Relaxed structures from a DFT study of Hf(NMe2)4 adsorbed on fluorinated wurtzite ZnO(10-10), with 11.9 F per nm²

They can include metastable forms and reference structures, such as a clean host or a free molecule. Learned potentials proposed many of the starting structures, and made any amorphous part.

A slab (C8F48H24HfN4O72Zn96), relaxed in r2SCAN+rVV10 with the first 108 atoms held:
253
Lattice="13.9097 0 0 -5.8234 14.46 0 0 0 37" pbc="T T F"
F 13.657 0.016 5
F 5.731 2.426 5
F 11.716 4.836 5
F 3.79 7.246 5
F 9.775 9.656 5
F 1.849 12.066 5
F 2.727 1.533 5.566
F 8.711 3.943 5.566
F 0.785 6.353 5.566
F 6.77 8.763 5.566
F -1.156 11.173 5.566
F 4.829 13.583 5.566
Zn 1.245 0.408 6.164
Zn 7.229 2.818 6.164
Zn -0.696 5.228 6.164
Zn 5.288 7.638 6.164
Zn -2.637 10.048 6.164
Zn 3.347 12.458 6.164
Zn 4.421 1.987 6.353
Zn 10.405 4.397 6.353
Zn 2.48 6.807 6.353
Zn 8.464 9.217 6.353
Zn 0.539 11.627 6.353
Zn 6.523 14.037 6.353
O 8.132 1.248 6.753
O 0.207 3.658 6.753
O 6.191 6.068 6.753
O -1.734 8.478 6.753
O 4.25 10.888 6.753
O -3.675 13.298 6.753
F 5.126 0.111 6.923
F 11.11 2.521 6.923
F 3.185 4.931 6.923
F 9.169 7.341 6.923
F 1.244 9.751 6.923
F 7.228 12.161 6.923
Zn 7.046 0.009 7.645
O 13.606 0.582 7.563
Zn -0.88 2.418 7.645
O 5.681 2.992 7.563
Zn 5.105 4.829 7.645
O 11.665 5.402 7.563
Zn -2.821 7.239 7.645
O 3.74 7.812 7.563
Zn 3.163 9.649 7.645
O 9.724 10.222 7.563
Zn -4.762 12.059 7.645
O 1.798 12.632 7.563
Zn 9.713 1.339 7.679
Zn 1.788 3.749 7.679
Zn 7.772 6.159 7.679
Zn -0.153 8.569 7.679
Zn 5.831 10.979 7.679
Zn -2.094 13.389 7.679
F 2.922 2.118 7.988
F 8.906 4.528 7.988
F 0.981 6.938 7.988
F 6.965 9.348 7.988
F -0.961 11.758 7.988
F 5.024 14.168 7.988
Zn 13.888 0.024 9.412
Zn 5.962 2.434 9.412
Zn 11.947 4.844 9.412
Zn 4.021 7.254 9.412
Zn 10.005 9.664 9.412
Zn 2.08 12.074 9.412
O 6.696 0.603 9.505
O 12.681 3.013 9.505
O 4.755 5.423 9.505
O 10.739 7.833 9.505
O 2.814 10.243 9.505
O 8.798 12.653 9.505
O 9.691 1.833 9.573
O 1.766 4.242 9.573
O 7.75 6.652 9.573
O -0.175 9.062 9.573
O 5.809 11.473 9.573
O -2.116 13.883 9.573
Zn 3 1.22 9.766
Zn 8.985 3.63 9.766
Zn 1.059 6.04 9.766
Zn 7.043 8.45 9.766
Zn -0.882 10.86 9.766
Zn 5.102 13.27 9.766
Zn 8.406 0.615 10.447
Zn 11.454 1.827 10.44
Zn 0.481 3.025 10.447
Zn 3.529 4.237 10.44
Zn 6.465 5.435 10.447
Zn 9.513 6.647 10.44
Zn -1.46 7.845 10.447
Zn 1.588 9.057 10.44
Zn 4.524 10.255 10.447
Zn 7.572 11.467 10.44
Zn -3.401 12.665 10.447
Zn -0.353 13.877 10.44
O 12.227 0.025 10.519
O 1.209 1.193 10.48
O 4.302 2.435 10.519
O 7.193 3.603 10.48
O 10.286 4.845 10.519
O -0.732 6.013 10.48
O 2.361 7.255 10.519
O 5.252 8.423 10.48
O 8.345 9.665 10.519
O -2.673 10.833 10.48
O 0.42 12.075 10.519
O 3.311 13.243 10.48
O 5.231 0.034 12.287
Zn 1.44 0.602 12.347
O 8.149 1.201 12.336
O 11.248 2.432 12.3
Zn 7.401 3.027 12.348
O 0.215 3.572 12.312
O 3.286 4.818 12.301
Zn -0.48 5.409 12.343
O 9.31 7.211 12.334
Zn 5.468 7.831 12.348
O -1.697 8.414 12.342
O 1.396 9.655 12.312
Zn -2.439 10.246 12.35
O 4.294 10.816 12.341
O 7.381 12.034 12.318
Zn 3.542 12.632 12.342
O -3.66 13.223 12.33
Zn 4.536 1.869 12.393
Zn 10.529 4.255 12.372
O 6.208 5.984 12.381
Zn 2.602 6.658 12.378
Zn 8.588 9.046 12.364
Zn 0.646 11.464 12.377
Zn 6.655 13.855 12.367
Zn 9.965 1.166 12.985
Zn 1.999 3.621 13.095
Zn 7.99 6.04 13.131
Zn 0.102 8.428 13.053
Zn 6.073 10.84 13.093
Zn -1.867 13.273 13.062
O 2.745 1.819 13.209
O 8.728 4.224 13.246
O 0.814 6.631 13.216
O 6.805 9.029 13.204
O -1.14 11.468 13.217
O 4.862 13.842 13.183
O 13.667 0.584 13.334
O -2.16 5.411 13.335
O 3.787 7.872 13.314
O 9.792 10.214 13.339
O 1.856 12.659 13.307
Zn 6.904 0.005 13.359
Zn 12.916 2.409 13.397
O 5.758 3.049 13.393
Zn -2.91 7.23 13.405
Zn 3.046 9.69 13.438
Zn 9.048 12.044 13.406
Zn 4.916 4.836 13.462
F 10.019 1.881 14.835
F 0.01 9.329 14.834
F 1.412 4.257 14.858
F 5.906 11.767 14.861
F -2.15 13.995 14.877
Zn 8.922 3.555 15.02
F 7.967 6.885 14.982
Zn 2.779 1.345 15.104
Zn 0.89 6.164 15.118
Zn 6.843 8.547 15.093
Zn -1.115 10.988 15.109
Zn 4.852 13.501 15.11
O 6.465 0.494 15.157
Zn 6.015 2.386 15.226
O 12.69 2.954 15.249
Zn -1.699 4.81 15.171
O 4.268 5.362 15.178
Zn 4.151 7.226 15.174
Zn -3.783 9.604 15.192
Zn 2.212 12.225 15.209
Zn -5.693 14.446 15.181
O 10.728 7.77 15.264
O 2.766 10.366 15.26
O 8.757 12.592 15.252
F 10.269 4.754 15.829
F 4.155 2.492 15.857
F 2.183 7.452 15.863
O 5.208 8.572 15.93
F 8.204 9.731 15.905
F 12.14 0.066 15.956
F 0.307 12.091 15.956
O 3.235 13.586 15.995
O 1.242 1.171 16.101
O -0.698 6.106 16.073
O -2.676 10.838 16.067
O 7.666 2.799 16.185
Zn 9.59 6.623 16.424
Zn 1.514 9.312 16.436
Zn 8.218 0.784 16.497
Zn 11.548 1.988 16.549
Zn 0.434 2.859 16.508
Zn 7.511 11.629 16.466
Zn -0.391 13.993 16.474
Zn -1.604 7.673 16.638
Zn 4.333 10.14 16.553
Zn -3.562 12.445 16.597
Zn 3.651 4.602 16.804
F 1.928 3.817 17.304
F -0.153 8.819 17.286
F 5.841 11.152 17.292
F -1.998 13.415 17.323
F 9.883 1.677 17.404
F 8.226 5.617 17.352
F 5.482 3.803 17.622
H 4.688 7.419 17.719
F 6.743 0.266 17.759
F -0.993 2.502 17.826
Zn 7.573 3.797 17.781
F 10.824 7.189 17.822
F 2.893 9.626 17.785
F 8.858 12.062 17.806
H 3.033 1.229 18.288
H 5.869 6.291 18.331
C 4.865 6.701 18.524
H 2.239 7.004 18.462
H 4.787 1.248 18.574
N 3.852 5.63 18.58
C 3.81 1.323 19.057
H 1.82 5.399 19.082
C 2.584 6.174 19.089
H 4.886 7.269 19.46
H 1.581 2.636 19.571
H 3.712 0.469 19.738
H 6.731 1.664 19.679
N 7.182 3.748 19.678
Hf 4.938 4.123 19.692
N 3.68 2.587 19.759
H 7.959 5.686 20.032
H 2.707 6.557 20.109
H 8.355 2.052 20.236
C 7.312 2.39 20.253
C 2.355 2.748 20.339
H 9.088 4.376 20.386
C 8.036 4.677 20.44
H 2.237 3.737 20.79
H 2.174 2.001 21.123
H 6.017 6.689 21.161
H 6.973 2.383 21.297
H 7.737 4.694 21.492
N 4.886 4.947 21.556
C 5.439 6.227 21.962
H 4.648 6.933 22.253
H 3.883 3.312 22.441
C 4.246 4.307 22.697
H 6.107 6.114 22.826
H 3.397 4.899 23.069
H 4.956 4.199 23.528

A slab (C8F48H24HfN4O72Zn96), relaxed in r2SCAN+rVV10 with the first 108 atoms held:
253
Lattice="13.9097 0 0 -5.8234 14.46 0 0 0 37" pbc="T T F"
F 13.657 0.016 5
F 5.731 2.426 5
F 11.716 4.836 5
F 3.79 7.246 5
F 9.775 9.656 5
F 1.849 12.066 5
F 2.727 1.533 5.566
F 8.711 3.943 5.566
F 0.785 6.353 5.566
F 6.77 8.763 5.566
F -1.156 11.173 5.566
F 4.829 13.583 5.566
Zn 1.245 0.408 6.164
Zn 7.229 2.818 6.164
Zn -0.696 5.228 6.164
Zn 5.288 7.638 6.164
Zn -2.637 10.048 6.164
Zn 3.347 12.458 6.164
Zn 4.421 1.987 6.353
Zn 10.405 4.397 6.353
Zn 2.48 6.807 6.353
Zn 8.464 9.217 6.353
Zn 0.539 11.627 6.353
Zn 6.523 14.037 6.353
O 8.132 1.248 6.753
O 0.207 3.658 6.753
O 6.191 6.068 6.753
O -1.734 8.478 6.753
O 4.25 10.888 6.753
O -3.675 13.298 6.753
F 5.126 0.111 6.923
F 11.11 2.521 6.923
F 3.185 4.931 6.923
F 9.169 7.341 6.923
F 1.244 9.751 6.923
F 7.228 12.161 6.923
Zn 7.046 0.009 7.645
O 13.606 0.582 7.563
Zn -0.88 2.418 7.645
O 5.681 2.992 7.563
Zn 5.105 4.829 7.645
O 11.665 5.402 7.563
Zn -2.821 7.239 7.645
O 3.74 7.812 7.563
Zn 3.163 9.649 7.645
O 9.724 10.222 7.563
Zn -4.762 12.059 7.645
O 1.798 12.632 7.563
Zn 9.713 1.339 7.679
Zn 1.788 3.749 7.679
Zn 7.772 6.159 7.679
Zn -0.153 8.569 7.679
Zn 5.831 10.979 7.679
Zn -2.094 13.389 7.679
F 2.922 2.118 7.988
F 8.906 4.528 7.988
F 0.981 6.938 7.988
F 6.965 9.348 7.988
F -0.961 11.758 7.988
F 5.024 14.168 7.988
Zn 13.888 0.024 9.412
Zn 5.962 2.434 9.412
Zn 11.947 4.844 9.412
Zn 4.021 7.254 9.412
Zn 10.005 9.664 9.412
Zn 2.08 12.074 9.412
O 6.696 0.603 9.505
O 12.681 3.013 9.505
O 4.755 5.423 9.505
O 10.739 7.833 9.505
O 2.814 10.243 9.505
O 8.798 12.653 9.505
O 9.691 1.833 9.573
O 1.766 4.242 9.573
O 7.75 6.652 9.573
O -0.175 9.062 9.573
O 5.809 11.473 9.573
O -2.116 13.883 9.573
Zn 3 1.22 9.766
Zn 8.985 3.63 9.766
Zn 1.059 6.04 9.766
Zn 7.043 8.45 9.766
Zn -0.882 10.86 9.766
Zn 5.102 13.27 9.766
Zn 8.406 0.615 10.447
Zn 11.454 1.827 10.44
Zn 0.481 3.025 10.447
Zn 3.529 4.237 10.44
Zn 6.465 5.435 10.447
Zn 9.513 6.647 10.44
Zn -1.46 7.845 10.447
Zn 1.588 9.057 10.44
Zn 4.524 10.255 10.447
Zn 7.572 11.467 10.44
Zn -3.401 12.665 10.447
Zn -0.353 13.877 10.44
O 12.227 0.025 10.519
O 1.209 1.193 10.48
O 4.302 2.435 10.519
O 7.193 3.603 10.48
O 10.286 4.845 10.519
O -0.732 6.013 10.48
O 2.361 7.255 10.519
O 5.252 8.423 10.48
O 8.345 9.665 10.519
O -2.673 10.833 10.48
O 0.42 12.075 10.519
O 3.311 13.243 10.48
O 5.229 0.036 12.286
Zn 1.44 0.603 12.347
O 8.148 1.203 12.337
O 11.248 2.432 12.3
Zn 7.399 3.029 12.348
O 0.215 3.572 12.315
O 3.284 4.818 12.299
Zn -0.48 5.41 12.343
O 9.314 7.209 12.335
Zn 5.467 7.832 12.35
O -1.697 8.413 12.342
O 1.396 9.655 12.312
Zn -2.438 10.245 12.349
O 4.292 10.815 12.34
O 7.379 12.034 12.318
Zn 3.539 12.631 12.342
O -3.662 13.223 12.33
Zn 4.533 1.871 12.393
Zn 10.53 4.257 12.372
O 6.208 5.985 12.381
Zn 2.604 6.659 12.379
Zn 8.594 9.046 12.362
Zn 0.647 11.463 12.377
Zn 6.651 13.854 12.366
Zn 9.964 1.167 12.984
Zn 1.999 3.623 13.098
Zn 7.991 6.043 13.131
Zn 0.103 8.429 13.055
Zn 6.071 10.838 13.091
Zn -1.868 13.273 13.059
O 2.743 1.82 13.214
O 8.727 4.225 13.244
O 0.814 6.631 13.214
O 6.81 9.03 13.196
O -1.14 11.469 13.216
O 4.858 13.842 13.181
O 13.664 0.585 13.331
O -2.158 5.41 13.339
O 3.788 7.869 13.317
O 9.795 10.213 13.34
O 1.852 12.664 13.306
Zn 6.9 0.009 13.36
Zn 12.915 2.409 13.399
O 5.754 3.054 13.39
Zn -2.907 7.23 13.409
Zn 3.048 9.686 13.439
Zn 9.047 12.04 13.403
Zn 4.912 4.843 13.46
F 10.023 1.884 14.837
F 0.004 9.332 14.835
F 1.441 4.265 14.869
F 5.891 11.762 14.859
F -2.148 13.999 14.874
Zn 8.922 3.559 15.017
F 7.969 6.886 14.983
Zn 2.772 1.345 15.108
Zn 0.896 6.166 15.115
Zn 6.854 8.554 15.086
Zn -1.118 10.992 15.107
Zn 4.841 13.495 15.107
O 6.454 0.503 15.156
Zn 6.013 2.396 15.221
Zn -1.692 4.806 15.174
O 4.262 5.362 15.177
Zn 4.162 7.228 15.187
Zn -3.778 9.612 15.197
Zn 2.202 12.227 15.208
O 8.749 12.584 15.248
Zn -5.705 14.435 15.172
O 12.69 2.948 15.256
O 10.732 7.776 15.265
O 2.759 10.371 15.256
F 10.272 4.754 15.827
F 12.129 0.062 15.949
F 4.146 2.512 15.86
F 2.185 7.454 15.87
O 5.213 8.596 15.905
F 8.21 9.732 15.913
F 0.297 12.102 15.957
O 3.224 13.59 15.993
O 1.238 1.145 16.102
O -0.693 6.108 16.069
O -2.678 10.855 16.068
O 7.664 2.804 16.18
Zn 9.597 6.626 16.425
Zn 1.516 9.315 16.437
Zn 8.202 0.785 16.496
Zn 11.524 1.978 16.54
Zn 0.408 2.817 16.532
Zn 4.337 10.154 16.54
Zn 7.509 11.628 16.47
Zn -0.405 14.002 16.473
Zn -1.598 7.675 16.637
Zn -3.569 12.46 16.597
Zn 3.597 4.558 16.765
F 1.902 3.754 17.323
F -0.15 8.822 17.287
F 5.839 11.165 17.294
F -2.021 13.452 17.325
F 9.86 1.682 17.408
F 8.238 5.617 17.355
F 5.514 3.846 17.615
H 5.575 6.447 17.696
F 6.726 0.273 17.757
F 12.882 2.461 17.835
Zn 7.602 3.797 17.784
F 10.833 7.187 17.822
F 2.896 9.649 17.781
F 8.854 12.073 17.807
H 4.2 7.551 17.852
H 4.661 1.498 18.331
C 4.727 6.721 18.331
H 2.89 1.361 18.379
N 3.826 5.57 18.533
H 2.029 6.702 18.457
C 3.795 1.432 18.997
C 2.555 6.014 19.13
H 1.913 5.153 19.306
H 5.119 7.122 19.275
H 3.893 0.5 19.565
H 6.912 1.593 19.674
N 7.231 3.698 19.689
Hf 4.99 4.126 19.664
N 3.739 2.589 19.878
H 8.557 2.072 20.099
H 7.858 5.689 20.055
H 2.72 6.539 20.076
C 7.5 2.338 20.214
H 1.665 2.46 20.2
H 9.107 4.472 20.343
C 8.036 4.684 20.438
C 2.599 2.522 20.774
H 4.605 7.216 21.196
H 7.258 2.283 21.282
H 2.651 1.638 21.422
H 2.549 3.412 21.405
N 4.885 5.144 21.413
H 7.779 4.664 21.502
C 4.784 6.472 21.97
H 5.163 3.143 22.078
C 5.095 4.165 22.477
H 5.703 6.754 22.504
H 3.957 6.537 22.69
H 6.019 4.362 23.038
H 4.261 4.165 23.191

A slab (C8F48H24HfN4O72Zn96), relaxed in r2SCAN+rVV10 with the first 108 atoms held:
253
Lattice="13.9097 0 0 -5.8234 14.46 0 0 0 37" pbc="T T F"
F 13.657 0.016 5
F 5.731 2.426 5
F 11.716 4.836 5
F 3.79 7.246 5
F 9.775 9.656 5
F 1.849 12.066 5
F 2.727 1.533 5.566
F 8.711 3.943 5.566
F 0.785 6.353 5.566
F 6.77 8.763 5.566
F -1.156 11.173 5.566
F 4.829 13.583 5.566
Zn 1.245 0.408 6.164
Zn 7.229 2.818 6.164
Zn -0.696 5.228 6.164
Zn 5.288 7.638 6.164
Zn -2.637 10.048 6.164
Zn 3.347 12.458 6.164
Zn 4.421 1.987 6.353
Zn 10.405 4.397 6.353
Zn 2.48 6.807 6.353
Zn 8.464 9.217 6.353
Zn 0.539 11.627 6.353
Zn 6.523 14.037 6.353
O 8.132 1.248 6.753
O 0.207 3.658 6.753
O 6.191 6.068 6.753
O -1.734 8.478 6.753
O 4.25 10.888 6.753
O -3.675 13.298 6.753
F 5.126 0.111 6.923
F 11.11 2.521 6.923
F 3.185 4.931 6.923
F 9.169 7.341 6.923
F 1.244 9.751 6.923
F 7.228 12.161 6.923
Zn 7.046 0.009 7.645
O 13.606 0.582 7.563
Zn -0.88 2.418 7.645
O 5.681 2.992 7.563
Zn 5.105 4.829 7.645
O 11.665 5.402 7.563
Zn -2.821 7.239 7.645
O 3.74 7.812 7.563
Zn 3.163 9.649 7.645
O 9.724 10.222 7.563
Zn -4.762 12.059 7.645
O 1.798 12.632 7.563
Zn 9.713 1.339 7.679
Zn 1.788 3.749 7.679
Zn 7.772 6.159 7.679
Zn -0.153 8.569 7.679
Zn 5.831 10.979 7.679
Zn -2.094 13.389 7.679
F 2.922 2.118 7.988
F 8.906 4.528 7.988
F 0.981 6.938 7.988
F 6.965 9.348 7.988
F -0.961 11.758 7.988
F 5.024 14.168 7.988
Zn 13.888 0.024 9.412
Zn 5.962 2.434 9.412
Zn 11.947 4.844 9.412
Zn 4.021 7.254 9.412
Zn 10.005 9.664 9.412
Zn 2.08 12.074 9.412
O 6.696 0.603 9.505
O 12.681 3.013 9.505
O 4.755 5.423 9.505
O 10.739 7.833 9.505
O 2.814 10.243 9.505
O 8.798 12.653 9.505
O 9.691 1.833 9.573
O 1.766 4.242 9.573
O 7.75 6.652 9.573
O -0.175 9.062 9.573
O 5.809 11.473 9.573
O -2.116 13.883 9.573
Zn 3 1.22 9.766
Zn 8.985 3.63 9.766
Zn 1.059 6.04 9.766
Zn 7.043 8.45 9.766
Zn -0.882 10.86 9.766
Zn 5.102 13.27 9.766
Zn 8.406 0.615 10.447
Zn 11.454 1.827 10.44
Zn 0.481 3.025 10.447
Zn 3.529 4.237 10.44
Zn 6.465 5.435 10.447
Zn 9.513 6.647 10.44
Zn -1.46 7.845 10.447
Zn 1.588 9.057 10.44
Zn 4.524 10.255 10.447
Zn 7.572 11.467 10.44
Zn -3.401 12.665 10.447
Zn -0.353 13.877 10.44
O 12.227 0.025 10.519
O 1.209 1.193 10.48
O 4.302 2.435 10.519
O 7.193 3.603 10.48
O 10.286 4.845 10.519
O -0.732 6.013 10.48
O 2.361 7.255 10.519
O 5.252 8.423 10.48
O 8.345 9.665 10.519
O -2.673 10.833 10.48
O 0.42 12.075 10.519
O 3.311 13.243 10.48
Zn 1.441 0.587 12.346
O 8.147 1.174 12.328
O 11.225 2.436 12.291
Zn 7.414 3.006 12.34
O 0.223 3.604 12.336
O 3.318 4.844 12.3
Zn -0.509 5.433 12.346
O 6.199 5.989 12.316
O 9.257 7.229 12.291
Zn 5.494 7.825 12.346
O 1.39 9.637 12.323
O 4.293 10.823 12.344
O 7.389 12.053 12.316
Zn 3.543 12.651 12.348
O -3.635 13.226 12.343
O -0.542 14.457 12.318
Zn 4.543 1.814 12.371
Zn 10.519 4.264 12.383
Zn 2.588 6.664 12.381
O -1.713 8.411 12.364
Zn 8.59 9.079 12.384
Zn -2.464 10.258 12.355
Zn 0.653 11.467 12.372
Zn 6.641 13.862 12.375
Zn 9.949 1.2 13.036
Zn 2.033 3.59 13.008
Zn 7.982 6.026 13.091
Zn 0.073 8.454 13.106
Zn 6.09 10.834 13.064
Zn -1.857 13.273 13.093
O 2.754 1.802 13.194
O 8.728 4.221 13.199
O 6.8 9.032 13.223
O -1.134 11.462 13.207
O 4.853 13.863 13.212
O 13.669 0.591 13.317
O 5.738 3.002 13.335
O 0.791 6.637 13.269
O 3.809 7.831 13.334
O -4.132 10.272 13.346
O 1.865 12.639 13.338
Zn 6.942 0.009 13.419
Zn 12.9 2.395 13.365
Zn 4.986 4.827 13.397
O -2.173 5.458 13.365
Zn 10.915 7.257 13.4
Zn 3.068 9.654 13.407
Zn 9.036 12.095 13.452
F 2.038 4.35 14.836
F 5.999 11.749 14.839
F 9.662 1.905 14.856
F 7.446 6.641 14.893
F 0.064 9.366 14.9
F -2.009 14.198 14.867
Zn 2.736 1.456 15.124
Zn 8.732 3.663 15.063
Zn 0.94 6.018 15.083
O 10.242 7.744 15.117
Zn 6.889 8.56 15.12
Zn -1.109 10.974 15.097
Zn 4.879 13.415 15.113
Zn 0.111 0.172 15.232
Zn 6.093 2.425 15.194
O 12.482 2.892 15.167
Zn -1.86 4.773 15.162
O 4.767 5.381 15.244
Zn 4.253 7.228 15.171
Zn -3.773 9.608 15.226
Zn 2.211 12.049 15.194
O 6.657 0.576 15.264
O 2.819 10.213 15.268
O 8.758 12.77 15.274
F 10.169 4.761 15.843
F 2.311 7.214 15.849
F 8.167 9.855 15.876
F 0.277 12.162 15.877
F 12.107 0.065 15.971
O 1.12 1.551 16.004
F 4.202 2.497 15.956
O -2.709 10.935 15.994
O 7.211 3.63 16.091
O 5.297 8.497 16.064
O 3.314 13.284 16.071
O -0.344 5.295 16.241
Zn 1.631 9.1 16.404
Zn 11.425 1.979 16.516
Zn 0.283 3.219 16.54
Zn 3.63 4.427 16.538
Zn 6.447 5.321 16.544
Zn 9.673 6.659 16.537
Zn 7.499 11.714 16.452
Zn -0.41 14.044 16.462
Zn 8.252 0.426 16.613
Zn 4.397 10.071 16.618
Zn -3.593 12.513 16.579
F 0.141 8.23 17.231
F 9.77 1.474 17.323
F 5.819 11.231 17.284
F -2.07 13.53 17.291
F 1.975 4.053 17.377
F 8.002 6.293 17.353
Zn -0.715 6.467 17.718
F 11.244 6.454 17.652
F 12.726 2.704 17.784
F 4.99 4.989 17.816
F 2.928 9.531 17.807
F 8.856 12.07 17.808
F 0.941 14.435 17.809
H 10.278 8.75 17.931
H -1.987 9.362 18.078
H 0.973 11.025 18.399
C -2.953 9.317 18.593
H -3.353 10.336 18.664
H -0.788 11.109 18.651
H 1.685 5.561 19.231
H 1.716 7.337 19.228
C 0.177 11.06 19.159
N -0.199 6.499 19.605
H -0.391 4.373 19.724
C 1.28 6.459 19.71
H 0.312 12.001 19.708
H 9.151 7.796 19.882
N -2.847 8.681 19.891
H 2.362 9.792 20.013
N 0.249 9.912 20.039
H -1.851 5.28 20.129
C -0.763 5.276 20.221
Hf -0.96 8.381 20.5
C 9.757 8.487 20.486
H 9.209 9.435 20.549
C 1.532 9.837 20.727
H 1.591 6.444 20.762
H -0.493 5.213 21.281
H 1.589 8.936 21.352
H 1.685 10.699 21.389
H 9.841 8.079 21.493
H -2.447 6.587 22.126
N -0.968 8.053 22.486
C -1.915 7.058 22.96
H 0.396 9.467 23.231
H -1.415 6.256 23.519
H -2.672 7.504 23.619
C -0.269 8.682 23.588
H 0.329 7.953 24.153
H -0.977 9.139 24.292
